Relaxed structures: GaSb/AlSb on In0.85Ga0.15As(110)

Each layer is strained to the substrate's lattice, and an alloy is one quasirandom cell.

Bulk GaSb, strained in its (110) plane (GaSb), relaxed in r2SCAN+rVV10:
{"group": "Imm2", "cell": {"a": 4.257, "b": 4.357, "c": 6.021}, "sites": [["Ga", "2b", 0, 0.5, 0.0018], ["Sb", "2a", 0, 0, 0.2482]]}

Bulk AlSb, strained in its (110) plane (AlSb), relaxed in r2SCAN+rVV10:
{"group": "Imm2", "cell": {"a": 4.257, "b": 4.429, "c": 6.021}, "sites": [["Al", "2a", 0, 0, 0.0033], ["Sb", "2b", 0, 0.5, 0.2467]]}

A superlattice of the two layers (8 Al, 8 Ga and 16 Sb atoms), relaxed in r2SCAN:
32
Lattice="4.2575 0 0 0 6.021 0 0 0 35.1412" pbc="T T T"
Ga 0 0.017 1.089
Sb 2.129 4.512 1.087
Sb 0 1.506 3.263
Ga 2.129 3.031 3.266
Ga 0 0.021 5.441
Sb 2.129 4.515 5.443
Sb 0 1.504 7.621
Ga 2.129 3.031 7.622
Ga 0 0.02 9.8
Sb 2.129 4.514 9.802
Sb 0 1.503 11.98
Ga 2.129 3.031 11.981
Ga 0 0.02 14.158
Sb 2.129 4.514 14.162
Sb 0 1.5 16.34
Ga 2.129 3.027 16.337
Al 0 0.012 18.538
Sb 2.129 4.488 18.537
Sb 0 1.475 20.754
Al 2.129 3.021 20.751
Al 0 0.01 22.967
Sb 2.129 4.487 22.966
Sb 0 1.477 25.18
Al 2.129 3.021 25.179
Al 0 0.011 27.392
Sb 2.129 4.487 27.392
Sb 0 1.477 29.605
Al 2.129 3.021 29.604
Al 0 0.011 31.819
Sb 2.129 4.487 31.816
Sb 0 1.48 34.032
Al 2.129 3.024 34.031
